Relaxed surfaces of Nb3W5 (R-3m)

Miller indices refer to the conventional cell with roughly a = 9.1 Å, c = 11.1 Å. A slab's termination, or an adsorbate's site, needn't be the most stable one. Unless it was free, the lattice is the bulk crystal's, which may come from another functional.

A (01-12) slab (12 Nb and 20 W atoms), relaxed in RPBE:
32
Lattice="6.472 0 0 0 9.1548 0 0 0 21.6661" pbc="T T F"
Nb 5.701 0 7.373
Nb 4.037 2.309 7.358
Nb 4.037 6.846 7.358
W 2.38 0 7.53
W 0.81 2.304 7.518
W 2.4 4.577 7.522
W 5.696 4.577 7.51
W 0.81 6.851 7.518
W 0.802 0 9.697
W 4.055 0 9.658
Nb 2.428 2.275 9.699
W 5.664 2.255 9.659
Nb 0.806 4.577 9.707
W 4.053 4.577 9.651
Nb 2.428 6.879 9.699
W 5.664 6.9 9.659
W 2.417 0 12.008
W 5.67 0 11.969
W 0.808 2.255 12.007
Nb 4.044 2.275 11.967
W 2.419 4.577 12.015
Nb 5.666 4.577 11.959
W 0.808 6.9 12.007
Nb 4.044 6.879 11.967
W 4.092 0 14.136
W 5.662 2.304 14.148
W 4.072 4.577 14.144
W 5.662 6.851 14.148
W 0.776 4.577 14.156
Nb 0.771 0 14.293
Nb 2.435 2.309 14.308
Nb 2.435 6.846 14.308

A (01-12) slab with O added as an adsorbate (12 Nb, 1 O and 20 W atoms), relaxed in RPBE with the first 16 atoms held:
33
Lattice="6.472 0 0 0 9.1548 0 0 0 21.6661" pbc="T T F"
Nb 5.701 0 6.123
Nb 4.037 2.309 6.108
Nb 4.037 6.846 6.108
W 2.38 0 6.28
W 0.81 2.304 6.268
W 2.4 4.577 6.272
W 5.696 4.577 6.26
W 0.81 6.851 6.268
W 0.802 0 8.447
W 4.055 0 8.408
Nb 2.428 2.275 8.449
W 5.664 2.255 8.409
W 4.053 4.577 8.401
Nb 2.428 6.879 8.449
W 5.664 6.9 8.409
Nb 0.806 4.577 8.457
W 5.676 0.009 10.684
Nb 4.042 2.272 10.727
Nb 5.666 4.571 10.714
Nb 4.047 6.882 10.721
W 2.422 0.003 10.754
W 0.807 2.26 10.766
W 2.418 4.577 10.768
W 0.807 6.896 10.761
W 5.649 2.296 12.906
W 0.785 4.568 12.928
W 4.053 4.569 12.907
W 5.659 6.858 12.876
W 4.093 9.149 12.939
Nb 0.757 9.152 13.045
Nb 2.417 2.375 13.081
Nb 2.422 6.811 13.086
O 2.513 8.874 14.15

A (11-20) slab (12 Nb and 20 W atoms), relaxed in RPBE with the first 16 atoms held:
32
Lattice="6.472 0 0 0.006 9.1506 0 0 0 21.6569" pbc="T T F"
Nb 4.065 1.15 6.141
Nb 2.413 8 6.141
Nb 2.392 3.437 6.152
Nb 4.086 5.714 6.152
W 0.794 1.15 6.278
W 5.704 3.436 6.291
W 0.774 5.714 6.291
W 5.684 8.001 6.278
W 2.419 1.156 8.439
Nb 5.669 1.151 8.439
W 0.804 3.441 8.439
W 4.054 3.443 8.439
W 2.424 5.708 8.439
W 5.674 5.709 8.439
Nb 0.809 8 8.439
W 4.059 7.994 8.439
Nb 4.053 1.145 10.725
Nb 2.423 3.434 10.736
Nb 4.055 5.717 10.736
Nb 2.425 8.005 10.725
W 0.8 1.162 10.762
W 5.675 3.446 10.765
W 0.803 5.704 10.765
W 5.678 7.989 10.762
W 2.435 1.122 12.922
W 5.654 1.116 12.931
W 4.046 3.405 12.93
W 2.432 5.745 12.93
W 0.824 8.034 12.931
W 4.043 8.029 12.922
Nb 0.819 3.404 13.072
Nb 5.659 5.747 13.072

A (11-20) slab with O added as an adsorbate (12 Nb, 1 O and 20 W atoms), relaxed in RPBE with the first 16 atoms held:
33
Lattice="6.472 0 0 0.006 9.1506 0 0 0 21.6569" pbc="T T F"
Nb 0.815 3.406 6.117
Nb 5.663 5.745 6.117
W 2.432 1.122 6.237
W 5.657 1.117 6.236
W 4.048 3.407 6.247
W 2.43 5.744 6.247
W 0.821 8.033 6.236
W 4.046 8.029 6.237
W 0.802 1.145 8.418
Nb 4.051 1.144 8.422
Nb 2.424 3.432 8.436
W 5.673 3.431 8.439
W 0.805 5.72 8.439
Nb 4.054 5.719 8.436
Nb 2.427 8.007 8.422
W 5.676 8.006 8.418
Nb 5.651 1.145 10.685
W 0.809 3.436 10.718
W 5.667 5.715 10.719
Nb 0.82 8.002 10.725
W 2.424 1.156 10.765
W 4.046 3.446 10.754
W 2.436 5.704 10.761
W 4.052 7.989 10.766
W 5.713 3.431 12.849
W 0.795 1.149 12.947
W 0.79 5.717 12.88
W 5.701 8.006 12.893
Nb 4.09 1.153 13.06
Nb 2.396 3.454 13.054
Nb 4.074 5.723 13.054
Nb 2.418 7.934 13.057
O 2.361 1.445 14.185

A (11-20) slab with O added as an adsorbate (12 Nb, 1 O and 20 W atoms), relaxed in RPBE with the first 16 atoms held:
33
Lattice="6.472 0 0 0.006 9.1506 0 0 0 21.6569" pbc="T T F"
Nb 4.065 1.15 6.141
Nb 2.413 8 6.141
Nb 2.392 3.437 6.152
Nb 4.086 5.714 6.152
W 0.794 1.15 6.278
W 5.704 3.436 6.291
W 0.774 5.714 6.291
W 5.684 8.001 6.278
W 2.419 1.156 8.439
Nb 5.669 1.151 8.439
W 0.804 3.441 8.439
W 4.054 3.443 8.439
W 2.424 5.708 8.439
W 5.674 5.709 8.439
Nb 0.809 8 8.439
W 4.059 7.994 8.439
Nb 4.053 1.15 10.735
Nb 2.416 3.427 10.716
Nb 4.049 5.715 10.736
Nb 2.428 8.01 10.72
W 0.806 1.16 10.768
W 5.67 3.443 10.781
W 0.805 5.71 10.761
W 5.678 7.988 10.756
W 5.674 1.01 12.925
W 2.451 1.128 12.938
W 2.428 5.743 12.896
W 0.834 8.046 12.947
W 4.041 8.041 12.932
W 4.051 3.423 12.997
Nb 0.809 3.424 13.102
Nb 5.669 5.816 13.108
O 5.584 3.993 14.211
